Relaxed structures: Ba2Pt8As

One point defect at a time was put into Ba2Pt8As: Ba vacancy; As-on-Pt antisite (next to 1 As); Pt vacancy (next to 1 As and 7 Pt). The perfect cell has 33 atoms. Its lattice was held, and the atoms relaxed.

Ba2Pt8As (Cm), relaxed in r2SCAN:
{"group": "Cm", "cell": {"a": 5.604, "b": 18.28, "c": 4.258, "beta": 90.0}, "sites": [["As", "2a", 0.2248, 0.5, 0.4991], ["Ba", "4b", 0.0011, 0.1225, 0], ["Pt", "2a", 0.1521, 0, 0.5007], ["Pt", "2a", 0.4971, 0, 0.9993], ["Pt", "4b", 0.0008, 0.2977, 0.0002], ["Pt", "4b", 0.2484, 0.2492, 0.5001], ["Pt", "4b", 0.4989, 0.1134, 0.5002]]}

Ba2Pt8As (Cm), relaxed in PBEsol:
{"group": "Cm", "cell": {"a": 5.559, "b": 18.037, "c": 4.236, "beta": 90.0}, "sites": [["As", "2a", 0.2298, 0.5, 0.5007], ["Ba", "4b", 0.0001, 0.1222, 0], ["Pt", "2a", 0.1582, 0, 0.4995], ["Pt", "2a", 0.4954, 0, 0.0005], ["Pt", "4b", 0.2472, 0.2494, 0.4999], ["Pt", "4b", 0.4977, 0.1137, 0.4999], ["Pt", "4b", 0.4995, 0.2026, 0.9999]]}

A neutral Ba vacancy in Ba2Pt8As (Cm), 33-atom cell, relaxed in r2SCAN:
32
Lattice="-4.2585 0 5.6041 -8.5169 0 -5.6041 -4.2585 -9.1402 -2.802" pbc="T T T"
Pt -10.613 -4.573 -6.978
Pt -10.634 -7.077 -5.591
Ba -8.551 -2.237 -5.601
Pt -8.517 -5.502 -5.424
Pt -10.68 -4.591 -4.178
As -6.387 -0.021 -4.044
Pt -10.559 -9.052 -3.67
Pt -14.897 -9.136 -3.639
Pt -6.484 -9.039 -3.635
Ba -12.735 -6.885 -2.774
Pt -8.526 -3.889 -2.808
Pt -12.805 -3.67 -2.834
Pt -10.617 -2.088 -2.793
Pt -6.425 -2.11 -2.802
Pt -8.533 -0.007 -2.786
Pt -10.711 -4.568 -1.385
Pt -6.36 -4.58 -1.414
As -10.575 -9.081 -1.296
As -6.44 -9.112 -1.254
Pt -8.525 -5.501 -0.181
Pt -12.746 -9.091 -0.005
Pt -10.657 -7.066 0.023
Pt -6.391 -7.068 0.02
Pt -4.255 -5.464 -0.007
Ba -8.482 -2.235 -0.035
Ba -4.258 -2.21 -0.026
Pt -10.59 -4.583 1.401
Pt -6.417 -4.589 1.386
Ba -8.556 -6.893 2.767
Pt -8.485 -3.677 2.811
Pt -6.388 -2.017 2.799
Pt -4.259 -0.008 2.858

A neutral Ba vacancy in Ba2Pt8As (Cm), 33-atom cell, relaxed in PBEsol:
32
Lattice="-4.2363 0 5.5594 -8.4727 0 -5.5594 -4.2363 -9.0185 -2.7797" pbc="T T T"
Pt -10.555 -4.51 -6.917
Pt -10.581 -6.973 -5.544
Ba -8.502 -2.204 -5.549
Pt -8.473 -5.413 -5.374
Pt -10.626 -4.525 -4.139
As -6.355 -0.018 -4.041
Pt -10.523 -8.955 -3.681
Pt -6.432 -8.939 -3.647
Pt -8.48 -3.85 -2.775
Pt -12.735 -3.623 -2.806
Pt -4.209 -3.63 -2.758
Pt -10.554 -2.066 -2.765
Pt -6.399 -2.085 -2.767
Pt -8.487 -0.004 -2.753
Ba -12.674 -6.799 -2.749
Pt -10.662 -4.512 -1.366
Pt -6.324 -4.521 -1.392
As -10.52 -8.96 -1.316
As -6.407 -8.99 -1.273
Pt -10.582 0.001 -0.867
Pt -8.48 -5.413 -0.17
Pt -12.683 -8.974 0.001
Pt -10.602 -6.965 0.028
Pt -6.356 -6.966 0.027
Pt -4.233 -5.38 0
Ba -8.444 -2.203 -0.024
Ba -4.235 -2.174 -0.017
Pt -10.529 -4.52 1.399
Pt -6.385 -4.518 1.385
Ba -8.505 -6.806 2.751
Pt -6.356 -1.998 2.786
Pt -4.237 -0.007 2.844

A neutral As-on-Pt antisite (next to 1 As) in Ba2Pt8As (Cm), 33-atom cell, relaxed in r2SCAN:
33
Lattice="-4.2585 0 5.6041 -8.5169 0 -5.6041 -4.2585 -9.1402 -2.802" pbc="T T T"
Pt -10.643 -4.6 -6.988
Pt -10.652 -7.035 -5.588
Pt -8.514 -5.416 -5.576
Ba -8.522 -2.236 -5.607
Pt -10.66 -4.585 -4.179
Pt -6.384 -4.54 -4.186
As -6.398 0 -4.179
Ba -12.751 -6.892 -2.766
Ba -8.536 -6.902 -2.774
Ba -4.264 -6.904 -2.805
Pt -12.767 -3.706 -2.791
Pt -8.53 -3.711 -2.79
Pt -4.256 -3.724 -2.774
Pt -10.644 -2.069 -2.802
Pt -6.394 -2.105 -2.786
Pt -8.532 0 -2.796
Pt -4.298 0 -2.748
Pt -6.401 -4.555 -1.377
Pt -10.638 -4.537 -1.369
As -6.429 0 -1.345
Pt -10.602 0 -0.915
Pt -2.143 0 -0.889
Pt -6.386 -7.071 0
Pt -8.509 -5.434 0.011
Pt -4.271 -5.429 0.012
Ba -8.492 -2.248 0.036
Ba -4.278 -2.239 0.028
Pt -10.645 -7.008 0.064
Pt -6.38 -4.603 1.433
As -2.118 0 1.487
As -6.37 0 1.744
Pt -4.197 0 2.849
Pt -6.387 -2.132 2.866

A neutral As-on-Pt antisite (next to 1 As) in Ba2Pt8As (Cm), 33-atom cell, relaxed in PBEsol:
33
Lattice="-4.2363 0 5.5594 -8.4727 0 -5.5594 -4.2363 -9.0185 -2.7797" pbc="T T T"
Pt -10.589 -4.524 -6.926
Ba -8.476 -2.2 -5.555
Pt -10.595 -6.941 -5.53
Pt -8.472 -5.34 -5.531
Pt -10.602 -4.517 -4.14
Pt -6.352 -4.495 -4.146
As -6.362 0 -4.147
Ba -8.478 -6.809 -2.753
Ba -4.24 -6.819 -2.775
Pt -12.703 -3.658 -2.763
Pt -8.482 -3.668 -2.764
Pt -4.235 -3.678 -2.751
Pt -10.587 -2.045 -2.77
Pt -8.485 0 -2.757
Ba -12.7 -6.8 -2.745
Pt -6.359 -2.077 -2.75
Pt -4.257 0 -2.723
Pt -10.584 -4.487 -1.356
Pt -6.366 -4.502 -1.361
As -6.379 0 -1.297
Pt -10.563 0 -0.925
Pt -2.123 0 -0.9
Pt -6.351 -6.973 0.01
Pt -8.466 -5.361 0.017
Pt -4.245 -5.351 0.016
Ba -8.464 -2.218 0.035
Ba -4.242 -2.21 0.027
Pt -10.592 -6.93 0.054
Pt -6.348 -4.531 1.423
As -2.113 0 1.465
As -6.342 0 1.632
Pt -6.356 -2.088 2.833
Pt -4.2 0 2.824

A neutral Pt vacancy (next to 1 As and 7 Pt) in Ba2Pt8As (Cm), 33-atom cell, relaxed in r2SCAN:
32
Lattice="-4.2585 0 5.6041 -8.5169 0 -5.6041 -4.2585 -9.1402 -2.802" pbc="T T T"
As -10.645 -9.09 -6.763
Pt -6.387 -4.612 -4.2
Pt -10.637 -4.494 -4.246
Pt -6.391 -9.125 -3.657
Pt -14.881 -9.131 -3.6
Ba -8.577 -6.906 -2.898
Ba -12.733 -6.903 -2.845
Ba -4.238 -6.897 -2.76
Pt -12.772 -3.706 -2.806
Pt -8.513 -3.701 -2.801
Pt -10.659 -2.062 -2.765
Pt -6.389 -2.101 -2.817
Pt -8.518 -0.094 -2.777
Pt -4.264 -0.098 -2.793
Pt -10.631 -4.565 -1.419
Pt -6.4 -4.583 -1.398
Pt -2.132 -4.493 -1.365
As -10.649 -9.127 -1.259
As -6.398 -9.123 -1.253
Pt -6.398 -0.109 -0.867
Pt -8.521 -9.11 0.019
Pt -10.687 -7.055 -0.006
Pt -6.346 -7.064 0.022
Pt -8.516 -5.495 -0.016
Pt -12.802 -5.362 -0.039
Pt -4.231 -5.367 -0.004
Ba -8.533 -2.271 0.007
Ba -12.756 -2.2 -0.003
Ba -4.261 -2.23 0
Pt -6.394 -4.604 1.427
Pt -8.523 -3.706 2.784
Pt -6.375 -2.075 2.791

A neutral Pt vacancy (next to 1 As and 7 Pt) in Ba2Pt8As (Cm), 33-atom cell, relaxed in PBEsol:
32
Lattice="-4.2363 0 5.5594 -8.4727 0 -5.5594 -4.2363 -9.0185 -2.7797" pbc="T T T"
As -10.592 -8.947 -6.719
Pt -6.358 -4.546 -4.163
Pt -10.582 -4.43 -4.203
Pt -6.358 -9.01 -3.662
Pt -14.81 -9.009 -3.595
Ba -8.525 -6.817 -2.86
Ba -12.668 -6.816 -2.815
Pt -12.706 -3.663 -2.776
Pt -8.469 -3.658 -2.768
Pt -6.356 -2.077 -2.795
Pt -4.234 -0.092 -2.762
Ba -4.224 -6.811 -2.741
Pt -10.604 -2.04 -2.732
Pt -8.482 -0.085 -2.738
Pt -10.58 -4.51 -1.396
Pt -6.359 -4.527 -1.38
Pt -2.123 -4.433 -1.351
As -10.587 -9.004 -1.284
As -6.367 -9.006 -1.272
Pt -6.36 -0.086 -0.903
Pt -8.473 -8.99 0.031
Pt -10.633 -6.96 0.002
Pt -6.312 -6.969 0.032
Pt -8.471 -5.413 -0.009
Pt -12.744 -5.302 -0.032
Pt -4.2 -5.309 0.003
Ba -12.688 -2.17 0.007
Ba -8.486 -2.226 0.01
Ba -4.244 -2.199 0
Pt -6.357 -4.54 1.417
Pt -8.477 -3.663 2.762
Pt -6.341 -2.052 2.77
